Relaxed structures from a DFT study of interstitial H in amorphous In-Ga-Zn oxide (In:Ga:Zn = 3:1:2)

They can include metastable forms and reference structures, such as a clean host or a free molecule. Learned potentials proposed many of the starting structures, and made any amorphous part.

A periodic cell (Ga12HIn36O96Zn24, charge +1), relaxed in HSE06:
169
Lattice="12.8635 0 0 0 12.8635 0 0 0 12.8635" pbc="T T T"
Zn 3.101 5.792 0.218
Ga 12 9.958 0.16
In 3.668 12.251 0.195
O 6.457 1.458 0.308
O 12.002 7.993 0.329
Zn 4.156 8.794 0.278
O 6.107 8.851 0.319
O 10.111 9.826 0.274
In 12.767 4.59 0.403
O 10.881 3.345 0.531
O 1.389 3.244 0.684
O 4.375 4.102 0.715
O 1.233 6.353 0.739
O 3.005 10.31 0.83
O 3.489 1.274 0.987
Zn 8.316 1.38 1.214
In 6.332 6.851 1.232
O 4.21 7.07 1.242
In 6.908 10.661 1.201
O 7.974 3.461 1.319
In 9.588 4.872 1.298
O 8.506 6.917 1.413
O 8.486 12.081 1.421
O 0.088 0.642 1.613
O 5.278 11.9 1.577
O 0.043 10.45 1.726
Zn 11.546 2.042 1.782
Zn 1.811 1.822 1.901
O 11.57 5.434 2.019
In 5.421 1.038 2.085
In 12.638 7.286 2.206
Ga 1.794 10.135 2.196
Ga 4.409 4.277 2.514
O 9.937 1.163 2.69
O 7.67 9.436 2.692
O 6.026 5.306 2.813
O 10.671 8.182 2.832
Ga 8.846 8.033 2.905
O 1.768 8.464 2.973
Ga 9.249 12.277 3.03
O 3.01 5.174 3.211
In 3.439 7.204 3.185
In 12.666 12.142 3.224
O 7.197 1.403 3.333
O 4.911 2.694 3.276
In 7.257 3.5 3.312
O 12.077 2.908 3.49
O 9.234 4.614 3.47
O 1.793 11.521 3.456
O 10.779 11.493 3.666
O 2.112 2.059 3.752
H 8.963 5.466 3.879
O 0.177 6.558 4.115
O 5.166 7.78 4.079
Zn 10.974 9.567 4.104
In 11.521 4.908 4.191
O 8.127 7.102 4.298
O 8.043 11.851 4.358
Zn 7.39 10.003 4.521
In 10.636 1.753 4.613
Zn 1.722 5.327 4.619
Zn 3.76 1.902 4.686
Ga 0.676 2.314 4.784
O 12.498 0.659 4.92
In 6.363 6.166 4.9
Ga 2.612 11.545 5.1
O 3.994 12.767 5.085
Zn 7.479 0.652 5.157
O 6.756 4.092 5.216
In 1.14 8.246 5.223
O 9.301 9.588 5.207
O 12.557 9.674 5.192
O 0.485 4.152 5.41
O 2.745 6.879 5.385
O 10.447 6.156 5.554
O 2.816 9.744 5.59
O 10.727 3.44 5.843
Zn 9.519 11.546 5.809
O 9.358 0.794 5.871
In 4.51 8.556 5.944
O 6.235 9.669 5.993
In 9.014 7.789 6.162
O 4.307 2.449 6.493
O 1.247 1.962 6.625
O 7.932 6.062 6.718
O 5.261 6.66 6.674
O 1.74 11.888 6.71
Zn 11.706 6.717 6.847
In 6.296 3.109 6.945
O 6.584 0.864 6.962
In 9.472 4.725 7.005
Zn 11.877 9.815 6.997
In 4.514 0.213 7.061
O 0.578 7.346 7.119
In 0.046 0.144 7.177
In 12.459 3.55 7.246
Zn 3.305 6.326 7.243
O 11.176 11.643 7.158
O 10.616 8.341 7.465
O 8.397 11.392 7.489
Zn 9.821 1.67 7.634
O 8.43 3.059 7.749
In 2.696 2.813 7.931
O 3.424 8.357 7.937
In 6.749 10.115 7.913
In 2.45 10.293 7.911
O 4.493 11.14 7.879
O 11.728 1.713 7.96
O 11.331 5.148 7.999
O 7.803 8.36 8.231
In 6.654 6.45 8.289
O 3.209 4.807 8.396
O 0.412 9.765 8.503
Ga 7.487 0.15 8.55
Ga 9.924 11.63 8.556
O 3.577 1.033 8.74
O 6.19 4.281 8.655
Ga 0.296 7.941 8.848
O 0.888 3.573 8.892
O 9.278 0.413 9.069
O 6.58 11.607 9.334
O 9.079 6.046 9.386
In 9.687 8.306 9.386
O 0.294 12.661 9.368
Zn 7.572 3.126 9.556
O 1.613 7.121 9.833
O 10.392 10.414 9.818
O 6.785 1.325 9.856
Zn 1.606 5.083 9.937
O 5.353 6.555 9.891
O 11.662 7.5 9.915
O 2.841 10.959 9.941
Ga 4.769 11.194 9.851
In 12.765 1.99 9.973
Zn 4.575 4.731 9.969
In 3.825 7.937 9.971
O 10.99 3.319 10.103
In 11.082 5.396 10.133
Zn 12.394 10.884 10.063
Zn 2.14 0.021 10.152
Zn 4.842 1.401 10.176
O 5.339 9.449 10.191
O 1.97 1.876 10.757
O 4.877 3.067 11.1
In 8.096 5.86 11.18
O 8.486 8.105 11.201
O 8.157 3.652 11.291
O 2.962 4.982 11.331
O 12.837 5.365 11.324
Zn 6.913 9.316 11.337
O 4.764 12.502 11.253
O 0.242 9.585 11.483
Zn 6.909 0.203 11.619
In 10.056 2.435 11.644
Zn 2.043 10.249 11.638
O 12.049 1.465 11.821
In 0.694 7.408 11.777
O 2.871 8.392 11.754
O 7.487 11.134 12.01
O 8.97 0.811 12.207
In 3.001 2.971 12.21
O 9.968 5.826 12.216
O 1.696 12.23 12.171
O 11.653 11.687 12.268
In 9.526 11.66 12.364
O 6.56 5.622 12.467
Ga 0.063 0.111 12.641
In 6.357 3.515 12.61
In 9.873 7.839 12.839

A periodic cell (Ga12HIn36O96Zn24, charge +1), relaxed in r2SCAN:
169
Lattice="12.8635 0 0 0 12.8635 0 0 0 12.8635" pbc="T T T"
In 9.929 7.807 0.109
Ga 12.033 9.965 0.146
In 3.672 12.269 0.241
O 6.468 1.421 0.305
In 12.765 4.59 0.329
Zn 3.153 5.756 0.27
O 12.075 8.005 0.332
Zn 4.127 8.782 0.306
O 6.069 8.853 0.305
O 10.151 9.824 0.273
O 10.915 3.322 0.473
O 1.356 3.193 0.64
O 1.284 6.324 0.725
O 4.373 4.101 0.784
O 2.979 10.315 0.821
O 3.5 1.317 0.994
Zn 8.339 1.358 1.168
In 6.895 10.66 1.167
O 7.933 3.461 1.281
In 6.344 6.878 1.312
O 4.213 7.079 1.301
In 9.625 4.775 1.368
O 8.487 12.024 1.353
O 8.515 6.844 1.512
O 0.139 0.614 1.575
O 5.27 11.901 1.632
Zn 11.61 2.011 1.681
O 0.044 10.456 1.728
Zn 1.817 1.842 1.922
O 11.617 5.461 1.955
In 5.455 1.059 2.127
In 12.731 7.287 2.198
Ga 1.787 10.135 2.212
O 9.971 1.087 2.51
Ga 4.472 4.256 2.593
O 7.609 9.362 2.669
O 10.686 8.181 2.793
O 6.094 5.291 2.92
Ga 8.863 8.031 2.948
O 1.774 8.454 2.988
Ga 9.26 12.236 2.957
In 12.657 12.179 3.242
O 7.255 1.434 3.319
O 3.049 5.145 3.275
In 3.456 7.189 3.257
O 4.933 2.677 3.383
O 12.181 2.836 3.402
In 7.454 3.531 3.362
O 9.55 4.025 3.419
O 1.799 11.527 3.458
O 10.774 11.47 3.641
O 2.105 1.994 3.775
In 11.579 4.821 4.048
O 0.209 6.516 4.109
O 5.215 7.769 4.128
Zn 10.994 9.558 4.082
O 7.991 11.88 4.275
In 10.457 1.953 4.388
O 8.262 7.2 4.451
Zn 7.385 10.068 4.452
Zn 3.73 1.89 4.732
Zn 1.739 5.272 4.664
Ga 0.651 2.252 4.806
O 12.429 0.662 4.935
H 9.623 6.505 4.862
In 6.477 6.178 4.958
Zn 7.464 0.673 5.125
Ga 2.636 11.523 5.088
O 4.035 12.737 5.063
O 9.331 9.714 5.172
O 12.559 9.672 5.195
O 7.076 4.127 5.345
O 10.411 6.093 5.334
In 1.117 8.198 5.258
O 0.454 4.111 5.388
O 2.744 6.84 5.448
O 2.862 9.712 5.572
O 9.365 0.832 5.762
Zn 9.536 11.635 5.771
O 10.718 3.408 5.863
In 4.564 8.525 6.005
O 6.514 9.396 6.06
In 8.587 8.265 6.424
O 4.291 2.449 6.533
O 1.287 1.924 6.642
O 5.308 6.603 6.732
O 1.764 11.877 6.698
In 9.303 4.67 6.781
O 7.991 6.255 6.791
Zn 11.395 6.849 6.85
O 6.588 0.86 6.928
In 4.521 0.188 7.048
In 6.274 3.092 6.967
Zn 11.837 9.825 6.982
In 0.031 0.151 7.131
O 0.356 7.322 7.079
In 12.375 3.64 7.235
Zn 3.39 6.224 7.247
O 11.146 11.65 7.166
Zn 9.848 1.684 7.527
O 10.44 8.461 7.493
O 8.353 11.375 7.486
O 8.408 3.031 7.748
O 4.543 11.055 7.804
O 11.733 1.739 7.947
O 11.113 5.219 7.902
O 3.423 8.326 7.917
In 2.429 10.263 7.888
In 2.651 2.764 8.039
In 6.618 10.186 8.021
In 6.718 6.412 8.418
O 7.717 8.466 8.448
Ga 7.489 0.231 8.539
O 3.225 4.771 8.454
O 0.373 9.762 8.486
Ga 9.883 11.637 8.552
O 6.192 4.287 8.685
O 3.621 0.944 8.765
Ga 0.254 7.928 8.82
O 0.809 3.676 8.851
O 9.288 0.459 9.01
O 0.299 12.659 9.341
O 6.505 11.759 9.362
O 8.942 6.116 9.466
In 9.646 8.356 9.517
Zn 7.631 3.19 9.565
O 1.612 7.143 9.787
O 6.807 1.407 9.854
In 12.731 2.019 9.911
Zn 1.6 5.102 9.94
O 11.613 7.513 9.887
O 10.32 10.501 9.921
O 2.842 10.965 9.899
Ga 4.735 11.242 9.891
Zn 4.575 4.733 10.016
O 5.346 6.559 9.963
In 3.818 7.942 9.963
Zn 2.137 0.057 10.11
O 10.953 3.346 10.061
In 11.01 5.419 10.086
O 5.355 9.486 10.128
Zn 12.39 10.931 10.079
Zn 4.877 1.413 10.182
O 2.001 1.985 10.574
O 4.864 3.066 11.127
O 8.156 3.672 11.322
O 12.822 5.4 11.263
In 8.082 5.891 11.318
O 8.488 8.129 11.346
Zn 6.885 9.283 11.336
O 4.75 12.528 11.291
O 2.954 5.002 11.353
O 0.264 9.594 11.448
Zn 6.922 0.201 11.595
In 10.036 2.424 11.606
Zn 2.051 10.288 11.626
O 2.87 8.419 11.749
O 12.07 1.475 11.779
In 0.75 7.417 11.77
O 7.457 11.113 11.95
O 8.962 0.768 12.137
O 1.735 12.289 12.102
In 2.991 2.96 12.203
In 9.533 11.595 12.227
O 11.692 11.681 12.2
O 9.996 5.818 12.266
O 6.488 5.641 12.531
Ga 0.079 0.116 12.605
In 6.343 3.509 12.644

A periodic cell (Ga12HIn36O96Zn24, charge +1), relaxed in HSE06:
169
Lattice="12.8635 0 0 0 12.8635 0 0 0 12.8635" pbc="T T T"
In 9.902 7.832 0.127
Ga 12.024 9.967 0.152
In 3.665 12.273 0.237
O 6.465 1.447 0.297
In 12.774 4.589 0.318
Zn 3.136 5.749 0.266
O 12.054 8.01 0.336
Zn 4.127 8.786 0.305
O 6.075 8.87 0.319
O 10.144 9.835 0.295
O 10.924 3.322 0.475
O 1.38 3.228 0.641
O 1.272 6.345 0.693
O 4.394 4.111 0.771
O 2.995 10.324 0.838
O 3.491 1.317 0.966
Zn 8.328 1.394 1.2
In 6.88 10.677 1.19
O 7.941 3.476 1.267
In 9.638 4.799 1.348
In 6.331 6.861 1.266
O 4.219 7.078 1.292
O 8.471 12.055 1.396
O 8.467 6.899 1.505
O 0.119 0.623 1.571
O 5.272 11.937 1.62
Zn 11.577 2.02 1.716
O 0.061 10.454 1.718
Zn 1.813 1.852 1.906
O 11.654 5.437 1.943
In 5.452 1.09 2.096
In 12.713 7.268 2.184
Ga 1.796 10.122 2.214
O 9.962 1.109 2.595
Ga 4.483 4.26 2.579
O 7.613 9.42 2.696
O 10.649 8.171 2.796
O 6.097 5.294 2.904
Ga 8.824 8.047 2.958
O 1.783 8.441 2.982
Ga 9.261 12.247 2.991
In 3.461 7.187 3.247
In 12.668 12.163 3.21
O 7.24 1.483 3.318
O 4.889 2.663 3.348
In 7.5 3.568 3.349
O 3.059 5.155 3.254
O 12.164 2.826 3.429
O 9.521 4.195 3.374
O 1.787 11.502 3.473
O 10.791 11.469 3.612
O 2.099 1.969 3.764
In 11.543 4.801 4.035
O 0.189 6.51 4.089
O 5.197 7.765 4.133
Zn 10.972 9.555 4.082
O 7.999 11.902 4.307
In 10.573 1.823 4.49
O 8.233 7.226 4.473
Zn 7.377 10.088 4.487
Zn 1.719 5.278 4.622
Zn 3.734 1.865 4.716
Ga 0.672 2.251 4.806
O 12.448 0.643 4.93
In 6.469 6.18 4.938
H 9.639 6.496 4.866
Zn 7.48 0.711 5.119
Ga 2.623 11.511 5.102
O 4.014 12.725 5.098
In 1.108 8.178 5.246
O 12.54 9.62 5.197
O 9.316 9.715 5.194
O 7.035 4.13 5.319
O 10.411 6.087 5.341
O 0.464 4.099 5.385
O 2.73 6.834 5.434
O 2.862 9.705 5.582
O 9.366 0.812 5.814
O 10.715 3.407 5.828
Zn 9.501 11.619 5.816
In 4.558 8.526 5.997
O 6.486 9.407 6.086
In 8.583 8.247 6.43
O 4.303 2.45 6.514
O 1.285 1.908 6.634
O 5.308 6.606 6.705
O 1.73 11.848 6.699
In 9.322 4.665 6.783
O 8.001 6.232 6.807
O 6.589 0.872 6.939
Zn 11.405 6.839 6.85
In 6.275 3.103 6.95
Zn 11.837 9.815 6.985
In 4.535 0.196 7.059
O 0.368 7.306 7.072
In 0.034 0.14 7.153
In 12.386 3.623 7.218
Zn 3.388 6.23 7.232
O 11.15 11.644 7.175
O 10.433 8.436 7.482
O 8.342 11.359 7.518
Zn 9.842 1.681 7.581
O 8.412 3.041 7.737
O 4.54 11.076 7.82
O 11.741 1.74 7.936
O 11.134 5.188 7.881
O 3.434 8.338 7.921
In 2.44 10.265 7.887
In 2.661 2.769 7.989
In 6.614 10.167 8.045
O 3.222 4.757 8.425
In 6.685 6.41 8.384
O 7.716 8.443 8.438
Ga 7.484 0.214 8.545
O 0.397 9.74 8.472
Ga 9.885 11.619 8.56
O 3.619 0.979 8.748
O 6.196 4.288 8.662
O 0.823 3.648 8.835
Ga 0.28 7.912 8.805
O 9.28 0.432 9.024
O 0.296 12.657 9.34
O 6.502 11.748 9.364
O 9.015 6.119 9.488
In 9.665 8.334 9.506
Zn 7.614 3.183 9.558
O 1.617 7.135 9.797
O 6.81 1.392 9.861
In 12.747 2.017 9.911
Zn 1.603 5.089 9.936
O 5.318 6.558 9.914
O 11.637 7.494 9.858
O 10.365 10.446 9.864
O 2.84 10.964 9.895
Ga 4.732 11.239 9.89
Zn 4.561 4.73 10.004
In 3.825 7.959 9.959
Zn 12.39 10.894 10.047
Zn 2.132 0.051 10.124
O 10.971 3.341 10.069
In 11.036 5.407 10.052
O 5.37 9.49 10.129
Zn 4.874 1.41 10.185
O 1.99 1.96 10.617
O 4.873 3.071 11.122
O 8.173 3.678 11.305
O 2.95 4.98 11.349
O 12.81 5.397 11.259
In 8.125 5.887 11.309
O 8.505 8.132 11.332
O 4.73 12.523 11.287
Zn 6.906 9.305 11.359
O 0.252 9.592 11.457
Zn 6.936 0.217 11.607
In 10.055 2.434 11.616
Zn 2.043 10.282 11.623
O 2.882 8.433 11.733
O 12.069 1.464 11.76
In 0.721 7.419 11.756
O 7.477 11.136 11.989
O 1.721 12.269 12.12
O 8.985 0.799 12.185
In 3.002 2.957 12.2
O 11.667 11.687 12.24
O 9.987 5.841 12.316
In 9.528 11.637 12.342
O 6.511 5.646 12.486
Ga 0.069 0.114 12.602
In 6.357 3.523 12.626

A periodic cell (Ga12HIn36O96Zn24, charge +1), relaxed in r2SCAN:
169
Lattice="12.8635 0 0 0 12.8635 0 0 0 12.8635" pbc="T T T"
In 9.886 7.786 0.026
Ga 11.994 9.948 0.143
Zn 3.124 5.91 0.178
O 10.111 9.8 0.238
In 3.68 12.267 0.193
O 6.471 1.43 0.289
O 12.018 7.99 0.335
Zn 4.178 8.814 0.281
O 6.12 8.835 0.312
In 12.799 4.582 0.429
O 10.935 3.325 0.504
O 1.405 3.19 0.664
O 1.252 6.346 0.748
O 4.487 4.156 0.779
O 2.997 10.316 0.808
O 3.517 1.301 1
Zn 8.337 1.344 1.182
In 6.915 10.65 1.193
O 7.966 3.45 1.279
In 6.354 6.841 1.258
O 4.222 7.093 1.254
In 9.63 4.787 1.393
O 8.488 12.059 1.364
O 8.544 6.827 1.482
O 0.11 0.617 1.605
O 5.275 11.894 1.583
O 0.031 10.483 1.695
Zn 11.589 2.018 1.754
Zn 1.818 1.794 1.92
O 11.585 5.466 2.017
In 5.46 1.04 2.111
In 12.671 7.314 2.222
Ga 1.778 10.161 2.179
O 9.952 1.105 2.543
Ga 4.47 4.286 2.591
O 7.74 9.429 2.655
O 6.091 5.314 2.844
Ga 8.869 7.988 2.939
O 10.69 8.171 2.85
O 1.746 8.483 2.955
Ga 9.24 12.247 2.988
O 3.02 5.164 3.223
In 3.428 7.211 3.194
O 7.231 1.408 3.322
O 4.894 2.671 3.32
In 7.391 3.521 3.348
In 12.632 12.163 3.272
O 12.099 2.924 3.445
O 1.794 11.544 3.439
O 9.482 4.045 3.474
O 10.749 11.455 3.654
O 2.08 2.039 3.762
O 0.162 6.588 4.147
O 5.169 7.792 4.065
Zn 10.965 9.555 4.128
In 11.435 4.964 4.197
O 8.008 11.828 4.31
In 10.341 2.096 4.396
O 8.033 7.329 4.401
Zn 7.439 9.94 4.506
Zn 1.706 5.328 4.611
Zn 3.725 1.896 4.691
Ga 0.589 2.32 4.734
O 12.438 0.677 4.903
In 6.393 6.174 4.923
Zn 7.412 0.609 5.134
Ga 2.631 11.563 5.076
O 4.019 12.777 5.077
O 6.711 4.09 5.214
In 1.137 8.28 5.221
O 12.569 9.741 5.192
O 9.352 9.653 5.284
O 0.447 4.183 5.383
O 2.735 6.893 5.376
O 10.416 6.218 5.599
O 2.815 9.763 5.587
O 9.324 0.87 5.725
Zn 9.544 11.627 5.748
O 10.719 3.479 5.942
In 4.517 8.561 5.938
O 6.247 9.682 5.976
In 8.998 7.844 6.233
O 4.276 2.425 6.521
O 1.219 1.995 6.59
O 7.9 6.071 6.732
O 5.222 6.653 6.687
O 1.787 11.941 6.708
Zn 11.744 6.738 6.821
In 6.295 3.105 6.943
In 0.016 0.15 7.028
O 6.555 0.862 6.95
Zn 11.851 9.831 6.989
In 4.455 0.234 7.091
In 9.484 4.793 7.105
O 0.607 7.371 7.131
O 11.162 11.658 7.135
In 12.475 3.566 7.232
Zn 3.248 6.352 7.248
Zn 9.774 1.697 7.474
O 10.655 8.354 7.524
O 8.391 11.461 7.453
O 8.402 3.082 7.742
O 11.67 1.687 7.859
In 2.664 2.841 7.893
O 3.409 8.364 7.931
In 6.762 10.149 7.891
In 2.433 10.298 7.901
O 4.486 11.159 7.893
O 11.417 5.197 8.039
O 7.823 8.386 8.244
In 6.621 6.46 8.297
O 3.134 4.837 8.422
Ga 7.49 0.167 8.529
O 0.384 9.792 8.513
Ga 9.918 11.678 8.536
O 6.147 4.275 8.673
O 3.474 1.055 8.828
Ga 0.283 7.957 8.86
O 9.293 0.485 9.015
O 0.868 3.445 8.969
O 9.102 6.032 9.35
O 6.593 11.617 9.345
O 0.289 12.678 9.334
In 9.702 8.336 9.429
Zn 7.574 3.127 9.541
O 6.775 1.334 9.839
In 12.507 1.877 9.803
O 1.61 7.106 9.827
O 5.344 6.561 9.916
O 10.347 10.488 9.857
O 2.835 10.938 9.948
Ga 4.774 11.189 9.858
O 10.893 3.301 10.047
Zn 4.575 4.736 9.972
Zn 1.593 5.031 9.97
O 11.681 7.527 9.991
In 3.792 7.932 9.975
Zn 12.382 10.902 10.076
Zn 2.12 12.861 10.116
Zn 4.851 1.413 10.176
In 11.097 5.397 10.164
O 5.322 9.441 10.205
O 2.01 1.878 10.991
O 4.906 3.075 11.109
In 8.108 5.86 11.167
O 8.489 8.088 11.222
O 4.759 12.519 11.238
O 8.159 3.651 11.271
O 0.006 5.323 11.321
Zn 6.903 9.283 11.324
O 2.994 5 11.354
O 0.251 9.596 11.472
Zn 6.899 0.189 11.602
H 1.261 1.886 11.616
In 10.019 2.462 11.657
Zn 2.056 10.239 11.655
O 12.2 1.504 11.799
In 0.68 7.404 11.768
O 2.862 8.357 11.792
O 7.451 11.113 11.969
O 8.979 0.785 12.146
O 1.703 12.24 12.136
O 9.987 5.786 12.212
O 11.647 11.68 12.196
In 9.505 11.609 12.263
In 3.176 3.055 12.376
O 6.559 5.649 12.451
In 6.409 3.524 12.625
Ga 0.051 0.055 12.662

A periodic cell (Ga12HIn36O96Zn24, charge +1), relaxed in HSE06:
169
Lattice="12.8635 0 0 0 12.8635 0 0 0 12.8635" pbc="T T T"
In 9.797 7.83 0.074
Ga 11.959 9.97 0.164
In 3.666 12.282 0.188
O 6.492 1.429 0.279
O 11.903 8.02 0.344
O 6.17 8.845 0.342
Zn 4.246 8.877 0.341
O 10.074 9.84 0.267
In 12.804 4.586 0.414
O 10.953 3.329 0.501
O 1.43 3.245 0.687
O 1.134 6.437 0.65
O 4.642 3.98 0.818
O 2.991 10.322 0.807
O 3.507 1.286 1.016
Zn 8.33 1.356 1.222
In 6.327 6.796 1.229
O 4.218 7.095 1.247
In 6.911 10.678 1.224
O 7.986 3.474 1.276
In 9.645 4.794 1.389
O 8.478 12.076 1.401
O 8.492 6.85 1.511
O 0.121 0.615 1.593
O 5.276 11.924 1.566
O 0.034 10.468 1.699
Zn 11.598 2.017 1.752
Zn 1.825 1.812 1.915
O 11.594 5.451 2.011
In 5.439 1.089 2.072
In 12.623 7.318 2.2
Ga 1.775 10.142 2.186
O 9.975 1.091 2.555
Ga 4.48 4.265 2.585
O 7.737 9.478 2.694
O 6.087 5.32 2.857
O 10.649 8.16 2.858
O 1.761 8.462 2.945
Ga 8.824 8.01 2.964
Ga 9.264 12.239 3.007
O 3.034 5.154 3.199
In 3.432 7.187 3.185
O 7.234 1.439 3.29
In 7.399 3.543 3.336
In 12.645 12.175 3.256
O 4.89 2.659 3.359
O 12.1 2.918 3.446
O 9.49 4.043 3.468
O 1.779 11.511 3.457
O 10.78 11.444 3.637
O 2.072 2.046 3.765
O 0.167 6.572 4.101
O 5.143 7.787 4.081
Zn 10.96 9.547 4.131
In 11.457 4.95 4.176
O 8.033 11.842 4.329
In 10.342 2.098 4.38
O 8.006 7.356 4.436
Zn 1.705 5.305 4.576
Zn 7.435 9.962 4.554
Zn 3.711 1.875 4.704
Ga 0.587 2.313 4.735
O 12.459 0.665 4.896
In 6.384 6.181 4.917
Zn 7.431 0.635 5.11
Ga 2.608 11.538 5.098
O 3.977 12.765 5.123
O 6.751 4.107 5.215
In 1.142 8.238 5.212
O 12.557 9.656 5.209
O 9.354 9.645 5.304
O 0.446 4.173 5.383
O 2.729 6.859 5.369
O 10.424 6.193 5.566
O 2.809 9.739 5.596
O 9.337 0.88 5.711
Zn 9.542 11.626 5.765
O 10.744 3.45 5.92
In 4.513 8.563 5.94
O 6.219 9.701 6.017
In 9.015 7.832 6.24
O 4.278 2.428 6.538
O 1.217 1.993 6.597
O 5.236 6.662 6.679
O 1.723 11.887 6.703
O 7.932 6.071 6.753
Zn 11.726 6.707 6.829
O 6.558 0.874 6.94
In 6.292 3.112 6.926
In 0.009 0.146 7.021
In 9.479 4.749 7
Zn 11.85 9.816 6.998
In 4.473 0.244 7.105
O 0.606 7.314 7.119
O 11.166 11.649 7.135
In 12.484 3.544 7.228
Zn 3.264 6.336 7.24
Zn 9.779 1.685 7.474
O 10.659 8.316 7.53
O 8.389 11.445 7.46
O 8.407 3.078 7.717
O 11.68 1.673 7.859
In 2.66 2.823 7.905
O 3.397 8.36 7.937
In 6.781 10.129 7.92
In 2.43 10.299 7.913
O 4.436 11.188 7.91
O 11.376 5.146 8.009
O 7.837 8.373 8.245
In 6.629 6.455 8.282
O 3.123 4.819 8.421
Ga 7.485 0.172 8.521
O 0.399 9.761 8.506
Ga 9.916 11.659 8.531
O 6.166 4.282 8.642
O 3.476 1.053 8.828
Ga 0.327 7.932 8.825
O 9.288 0.462 9
O 0.863 3.427 8.974
O 6.572 11.631 9.313
O 0.304 12.676 9.346
O 9.133 6.065 9.407
In 9.71 8.315 9.432
Zn 7.577 3.129 9.525
O 6.774 1.334 9.839
In 12.506 1.862 9.799
O 10.388 10.44 9.798
Ga 4.763 11.191 9.849
O 5.34 6.568 9.87
O 1.599 7.127 9.883
O 10.879 3.26 10.041
Zn 4.586 4.745 9.957
Zn 1.605 5.036 9.976
O 11.713 7.495 9.972
In 3.834 7.968 9.959
O 2.834 10.874 9.978
In 11.064 5.345 10.113
Zn 12.396 10.877 10.061
Zn 4.839 1.43 10.197
O 5.375 9.455 10.159
Zn 2.131 12.852 10.15
O 2.093 1.892 11.044
O 4.911 3.108 11.092
In 8.136 5.867 11.195
O 8.5 8.111 11.227
O 4.735 12.514 11.228
O 8.182 3.66 11.254
O 12.808 5.273 11.287
Zn 6.921 9.318 11.344
O 2.998 5.043 11.374
O 0.24 9.587 11.505
Zn 6.895 0.196 11.602
H 1.312 1.917 11.62
In 10.03 2.475 11.675
In 0.397 7.389 11.68
Zn 2.068 10.162 11.688
O 12.247 1.515 11.791
O 3.003 8.294 11.821
O 7.461 11.145 11.994
O 1.704 12.214 12.132
O 9.011 0.812 12.184
O 11.632 11.694 12.221
O 9.969 5.817 12.273
In 3.202 3.161 12.409
O 6.562 5.646 12.42
In 9.496 11.658 12.35
Ga 0.066 0.054 12.648
In 6.445 3.508 12.6
Zn 2.983 6.32 12.8
